Relaxed point defects in La3SnO6 (R-3)

Each is one defect in a periodic cell, named by the atoms that it adds and removes. Nearby atoms may have rearranged, and its site needn't be the most stable one. Unless it was free, the lattice is the bulk crystal's, which may come from another functional.

O in place of one La atom (La17O37Sn6, charge -5), loosely relaxed in r2SCAN:
60
Lattice="5.1497 -8.9196 0 -5.1497 -8.9196 0 0 0 -11.4401" pbc="T T T"
Sn -0.026 -0.048 -11.415
O -0.944 -9.402 -10.554
O -1.469 -13.603 -10.428
O 2.31 -12.273 -10.398
O 3.341 -8.927 -10.421
O -3.941 -7.783 -10.287
O 0.575 -1.69 -10.226
La 1.084 -8.294 -9.907
La -2.621 -5.72 -9.89
La 1.534 -4.096 -9.82
Sn 0.001 -12.174 -9.722
La -2.678 -9.321 -9.058
La 3.604 -10.942 -9.004
O 1.377 -6.25 -8.856
O -0.732 -4.417 -8.736
O -1.273 -7.352 -8.576
O 0.959 -13.909 -8.459
O -2.682 -11.563 -8.342
O 1.641 -9.831 -8.329
Sn -0.139 -5.997 -7.51
O 3.819 -10.697 -6.611
O -3.267 -9.234 -6.555
O -0.71 -16.134 -6.345
La 0.918 -14.372 -6.253
O 0.564 -7.538 -6.25
O 1.004 -4.735 -6.302
O -1.719 -5.747 -6.182
La -2.659 -11.637 -6.079
La 1.594 -9.898 -6.081
Sn -5.028 -8.798 -5.309
La 2.527 -6.362 -5.268
O -1.079 -13.316 -5.232
O 1.588 -12.221 -5.223
O -0.685 -10.43 -5.224
La -1.579 -8.08 -5.235
La -1.05 -3.629 -5.179
O -3.648 -7.116 -4.612
O 2.601 -8.55 -4.528
O 0.914 -2.558 -4.496
Sn -0.038 -11.989 -3.917
O -1.498 -8.144 -2.99
O 2.325 -6.232 -2.897
O -1.11 -3.671 -2.918
O 0.624 -13.582 -2.756
O 1.05 -10.571 -2.775
O -1.744 -11.78 -2.711
La 2.694 -8.636 -2.292
La -3.477 -7.049 -2.274
La 0.847 -2.516 -2.257
Sn 0.398 -6.072 -1.984
La -0.932 -9.81 -1.365
O -0.544 -16.299 -1.301
La -1.319 -13.826 -1.267
La 2.281 -12.25 -1.341
O 4.082 -10.283 -1.302
O -3.516 -9.357 -1.276
O 0.884 -7.914 -0.926
O -2.536 -5.608 -0.767
O 1.352 -4.478 -0.812
O 0.009 -11.922 -0.441

O in place of one La atom (La17O37Sn6, charge -4, atomic moments summing to 0.8 μB), loosely relaxed in r2SCAN:
60
Lattice="5.1497 -8.9196 0 -5.1497 -8.9196 0 0 0 -11.4401" pbc="T T T"
Sn -0.023 -0.055 -11.384
O -0.873 -9.585 -10.491
O -1.385 -13.575 -10.418
O 2.196 -12.235 -10.399
O 3.361 -8.942 -10.356
O -3.948 -7.771 -10.253
O 0.602 -1.695 -10.168
La 1.099 -8.326 -9.892
La -2.698 -5.715 -9.877
Sn 0.062 -12.175 -9.83
La 1.585 -4.081 -9.795
La 3.601 -10.965 -8.992
La -2.652 -9.332 -9.048
O 1.39 -6.249 -8.882
O -0.748 -4.419 -8.814
O -1.279 -7.329 -8.673
O 0.868 -13.638 -8.455
O -2.449 -11.582 -8.359
O 1.531 -9.983 -8.359
Sn -0.149 -5.993 -7.565
O 3.801 -10.69 -6.622
O -3.254 -9.242 -6.568
O -0.709 -16.103 -6.355
O 0.988 -4.716 -6.358
O 0.544 -7.542 -6.306
O -1.745 -5.735 -6.258
La 0.897 -14.34 -6.24
La -2.645 -11.635 -6.077
La 1.573 -9.912 -6.09
Sn -5.029 -8.785 -5.326
La 2.5 -6.364 -5.283
O -1.087 -13.318 -5.208
O 1.587 -12.222 -5.203
O -0.69 -10.426 -5.208
La -1.583 -8.066 -5.234
La -1.043 -3.626 -5.189
O -3.646 -7.095 -4.614
O 2.587 -8.544 -4.546
O 0.913 -2.557 -4.498
Sn -0.044 -11.983 -3.905
O -1.492 -8.109 -2.984
O 2.255 -6.236 -2.889
O -1.079 -3.718 -2.917
O 1.058 -10.579 -2.767
O 0.62 -13.58 -2.749
O -1.74 -11.769 -2.695
La 2.687 -8.64 -2.304
La -3.487 -7.046 -2.265
La 0.864 -2.52 -2.251
Sn 0.373 -6.076 -1.881
La 2.301 -12.261 -1.375
La -0.922 -9.799 -1.366
O -0.558 -16.314 -1.289
La -1.328 -13.839 -1.291
O 4.084 -10.296 -1.276
O -3.501 -9.351 -1.235
O 0.891 -7.981 -0.887
O 1.408 -4.453 -0.769
O -2.592 -5.598 -0.713
O 0.011 -11.917 -0.468

O in place of one Sn atom (La18O37Sn5, charge +2), loosely relaxed in r2SCAN:
60
Lattice="5.1497 -8.9196 0 -5.1497 -8.9196 0 0 0 -11.4401" pbc="T T T"
O -1.134 -13.337 -10.582
O 1.854 -12.145 -10.618
O -0.663 -10.114 -10.569
La -2.496 -5.484 -9.87
La 0.908 -8.291 -9.832
O -3.891 -7.298 -9.779
La 1.653 -3.952 -9.849
O 3.175 -8.607 -9.738
O 0.768 -1.84 -9.738
Sn 0.029 -11.863 -9.488
La -0.871 -15.574 -9.154
La 3.669 -10.794 -9.164
La -2.749 -9.232 -9.167
O -1.023 -7.253 -8.751
O -0.63 -4.341 -8.772
O 1.722 -6.126 -8.725
O 0.703 -13.557 -8.372
O -1.782 -11.591 -8.39
O 1.166 -10.433 -8.372
Sn 0.011 -5.899 -7.522
O -0.58 -16.032 -6.761
O 3.966 -10.309 -6.755
O -3.279 -9.2 -6.777
O 0.668 -7.507 -6.254
La 1.003 -14.245 -6.158
La -2.534 -11.488 -6.166
O -1.677 -5.678 -6.235
O 1.057 -4.542 -6.244
La 1.629 -9.834 -6.149
Sn -5.118 -8.888 -5.696
La 2.581 -6.282 -5.253
La -1.575 -7.95 -5.217
La -0.931 -3.499 -5.174
O -1.018 -13.225 -5.13
O 1.724 -12.083 -5.083
O -0.631 -10.275 -5.115
O 3.318 -8.515 -4.663
O 0.729 -1.754 -4.675
O -3.919 -7.478 -4.6
Sn -0.002 -11.867 -3.839
O -1.115 -7.396 -2.979
O 1.852 -6.24 -2.99
O -0.615 -4.3 -2.996
O 0.643 -13.458 -2.6
O -1.71 -11.671 -2.625
O 0.992 -10.542 -2.559
O 3.885 -10.535 -2.597
La 2.74 -8.474 -2.226
La -3.635 -7.04 -2.2
La 1.007 -2.256 -2.23
Sn 0.02 -5.945 -1.884
O -0.734 -15.971 -1.594
La 2.512 -12.334 -1.567
O -3.149 -9.209 -1.588
La -1.592 -13.846 -1.479
La -0.866 -9.486 -1.477
O 3.982 -10.438 -1.104
O 0.696 -7.649 -0.764
O -1.861 -5.654 -0.804
O 1.197 -4.477 -0.78

O in place of one Sn atom (La18O37Sn5, charge +4), loosely relaxed in r2SCAN:
60
Lattice="5.1497 -8.9196 0 -5.1497 -8.9196 0 0 0 -11.4401" pbc="T T T"
O -0.642 -10.172 -10.677
O -1.2 -13.447 -10.617
O 1.81 -12.269 -10.604
O 3.447 -8.687 -10.168
O -4.157 -7.558 -10.157
O 0.637 -1.608 -10.182
La 0.995 -8.364 -9.985
La -2.6 -5.637 -9.922
La 1.57 -3.916 -9.949
Sn -0.032 -11.943 -9.566
La -2.518 -9.299 -9.153
La -1.009 -15.466 -9.113
La 3.515 -11.028 -9.132
O -1.001 -7.308 -9.06
O -0.651 -4.4 -9.083
O 1.722 -6.207 -8.993
O -1.865 -11.648 -8.565
O 0.575 -13.714 -8.454
O 1.091 -10.45 -8.521
Sn -0.019 -5.948 -7.749
O 3.476 -10.913 -6.917
O -2.576 -9.261 -6.928
O -1.023 -15.925 -6.564
O -1.713 -5.656 -6.562
O 1.016 -4.537 -6.585
O 0.617 -7.448 -6.422
La 1.501 -9.927 -6.234
La -2.506 -11.415 -6.125
La 0.986 -14.207 -6.031
O 4.312 -8.107 -5.578
La -1.572 -7.882 -5.328
La -0.949 -3.54 -5.344
La 2.3 -6.013 -5.23
O -1.076 -13.214 -4.961
O 1.656 -12.116 -4.968
O -0.616 -10.285 -4.92
O 3.036 -8.378 -4.884
O -3.481 -6.834 -4.519
O 0.945 -2.436 -4.531
Sn 0.003 -11.87 -3.717
O -1.12 -7.424 -2.862
O 1.831 -6.246 -2.934
O -0.715 -4.236 -2.876
O 1.103 -10.493 -2.46
O 0.663 -13.428 -2.407
O -1.655 -11.675 -2.397
La 2.577 -8.532 -2.308
La -3.488 -6.834 -2.298
La 0.995 -2.47 -2.313
Sn -0.009 -5.952 -1.831
La -1.542 -13.95 -1.454
La 2.579 -12.237 -1.464
La -0.981 -9.506 -1.498
O -0.684 -16.276 -1.281
O 4.067 -10.252 -1.289
O -3.45 -9.151 -1.262
O 0.747 -7.744 -0.818
O 1.232 -4.54 -0.8
O -1.844 -5.648 -0.739
Sn 0.006 -0.021 -0.003

O in place of one Sn atom (La18O37Sn5, charge -2), loosely relaxed in r2SCAN:
60
Lattice="5.1497 -8.9196 0 -5.1497 -8.9196 0 0 0 -11.4401" pbc="T T T"
Sn -5.079 -8.92 -11.407
O 2.536 -12.282 -10.691
O -1.514 -13.833 -10.582
O -0.921 -9.575 -10.602
O 3.499 -8.708 -10.163
O -4.061 -7.564 -10.132
O 0.689 -1.549 -10.13
La -2.511 -5.57 -9.998
La 1.609 -3.926 -9.981
La 0.956 -8.326 -9.915
Sn -0.029 -11.915 -9.696
La -0.978 -15.477 -9.106
La 3.599 -10.967 -9.142
La -2.568 -9.228 -9.074
O -1.078 -7.185 -8.981
O 1.661 -6.179 -8.98
O -0.578 -4.358 -8.922
O 0.802 -13.751 -8.584
O -1.926 -11.629 -8.572
O 1.217 -10.361 -8.595
Sn 0.025 -5.926 -7.688
O 3.587 -10.855 -6.882
O -0.883 -15.512 -6.833
O -2.596 -9.285 -6.813
O 0.64 -7.591 -6.665
O -1.62 -5.673 -6.424
O 1.109 -4.635 -6.44
La 0.973 -14.258 -6.156
La 1.516 -9.956 -6.23
La -2.465 -11.531 -6.148
La -0.898 -3.511 -5.366
La -1.508 -7.946 -5.317
La 2.566 -6.338 -5.313
O -0.988 -13.189 -5.062
O 1.707 -12.13 -5.021
O -0.618 -10.357 -5.031
O 2.957 -8.731 -4.69
O -3.557 -6.945 -4.636
O 0.98 -2.332 -4.623
O 1.534 -8.417 -4.318
Sn 0.039 -11.889 -3.772
O 2.796 -6.285 -3.032
O -0.831 -3.922 -2.978
O -1.388 -7.695 -2.934
O 0.69 -13.46 -2.501
O -1.629 -11.616 -2.518
O 1.068 -10.615 -2.436
La -3.587 -6.891 -2.397
La 1.038 -2.36 -2.358
La 2.658 -8.492 -2.216
Sn -0.174 -5.865 -2.045
La -1.501 -13.866 -1.459
La 2.59 -12.187 -1.515
La -0.919 -9.491 -1.456
O 4.173 -10.233 -1.266
O -3.442 -9.155 -1.268
O -0.529 -16.258 -1.156
O -2.006 -5.67 -0.927
O 0.916 -8.104 -0.754
O 1.419 -4.093 -0.838

O in place of one Sn atom (La18O37Sn5, charge -4), loosely relaxed in r2SCAN:
60
Lattice="5.1497 -8.9196 0 -5.1497 -8.9196 0 0 0 -11.4401" pbc="T T T"
O -1.668 -14.191 -10.574
O -0.861 -9.546 -10.583
O 3.421 -8.742 -10.595
O 2.474 -12.165 -10.545
O 0.657 -1.584 -10.17
O -4.146 -7.639 -10.069
La -2.556 -5.549 -9.854
La 1.593 -4.019 -9.908
La 1.029 -8.387 -9.764
Sn 0.02 -12.01 -9.703
La -2.563 -9.297 -9.106
La 3.589 -10.799 -9.031
La -1.107 -15.737 -8.927
O 1.567 -6.195 -8.862
O -0.586 -4.386 -8.887
O -1.085 -7.267 -8.804
O 0.731 -13.75 -8.554
O -2.033 -11.695 -8.574
O 0.942 -10.621 -8.503
O 2.768 -8.683 -8.04
Sn -0.016 -5.926 -7.578
O 3.648 -11.031 -6.781
O -2.684 -9.358 -6.84
O -0.854 -15.34 -6.687
O -1.686 -5.631 -6.393
O 1.116 -4.63 -6.373
O 0.561 -7.449 -6.262
La 1.728 -9.795 -6.206
La 0.977 -14.114 -6.11
La -2.412 -11.568 -6.142
La -1.62 -7.982 -5.317
La 2.586 -6.337 -5.239
La -0.869 -3.567 -5.232
O -0.564 -10.305 -4.977
O -1.007 -13.159 -4.891
O 1.733 -12.09 -4.917
O -3.582 -6.859 -4.623
O 1.077 -2.313 -4.596
O 2.718 -8.539 -4.482
Sn 0.081 -11.824 -3.701
O -1.37 -7.83 -2.988
O -0.768 -3.791 -2.902
O 2.243 -6.185 -2.815
O 0.713 -13.403 -2.443
O -1.558 -11.618 -2.382
O 1.135 -10.538 -2.37
La -3.449 -6.844 -2.35
La 1.093 -2.376 -2.34
La 2.693 -8.575 -2.21
Sn 0.297 -5.956 -1.791
O -0.457 -16.264 -1.383
La 2.651 -12.249 -1.407
O 4.271 -10.247 -1.392
La -0.891 -9.462 -1.418
La -1.414 -13.92 -1.338
O -3.366 -9.153 -1.213
O 0.909 -7.902 -0.755
O 1.448 -4.205 -0.821
O -2.381 -5.61 -0.675
Sn -5.061 -8.922 -0.046

O in place of one Sn atom (La18O37Sn5, charge +3, atomic moments summing to 0.8 μB), loosely relaxed in r2SCAN:
60
Lattice="5.1497 -8.9196 0 -5.1497 -8.9196 0 0 0 -11.4401" pbc="T T T"
Sn -5.119 -8.931 -11.417
O -1.198 -13.348 -10.714
O 1.85 -12.198 -10.684
O -0.647 -10.147 -10.68
O 3.423 -8.72 -10.205
O 0.653 -1.609 -10.174
O -4.093 -7.585 -10.141
La -2.569 -5.622 -9.984
La 1.587 -3.904 -9.996
La 0.983 -8.347 -9.945
Sn -0.016 -11.922 -9.636
La -1.001 -15.381 -9.162
La 3.52 -11.029 -9.15
La -2.509 -9.304 -9.126
O -1.027 -7.299 -9.061
O 1.679 -6.174 -9.07
O -0.643 -4.385 -9.088
O 0.706 -13.626 -8.597
O -1.843 -11.669 -8.58
O 1.091 -10.46 -8.552
Sn 0.008 -5.949 -7.771
O -0.974 -15.398 -6.933
O 3.479 -10.903 -6.916
O -2.563 -9.288 -6.903
O -1.66 -5.696 -6.564
O 1.054 -4.581 -6.579
O 0.688 -7.545 -6.533
La 1.456 -10.02 -6.274
La 0.909 -14.248 -6.129
La -2.498 -11.473 -6.126
La 2.486 -6.184 -5.428
La -0.941 -3.589 -5.365
La -1.546 -7.885 -5.345
O 1.66 -12.128 -4.971
O -1.081 -13.218 -4.919
O -0.609 -10.302 -4.934
O 2.982 -8.698 -4.625
O -3.497 -6.878 -4.575
O 0.921 -2.399 -4.579
O 3.98 -7.929 -4.147
Sn 0.01 -11.879 -3.724
O 1.83 -6.319 -2.955
O -1.138 -7.442 -2.887
O -0.703 -4.246 -2.928
O 0.651 -13.446 -2.419
O -1.673 -11.657 -2.418
O 1.071 -10.518 -2.422
La -3.529 -6.845 -2.36
La 0.986 -2.45 -2.364
La 2.546 -8.56 -2.094
Sn 0.002 -5.966 -1.9
La -1.573 -13.947 -1.53
La 2.58 -12.259 -1.508
La -1.003 -9.507 -1.498
O 4.102 -10.278 -1.26
O -3.454 -9.148 -1.273
O -0.669 -16.231 -1.173
O 1.21 -4.527 -0.854
O 0.683 -7.717 -0.773
O -1.846 -5.654 -0.814
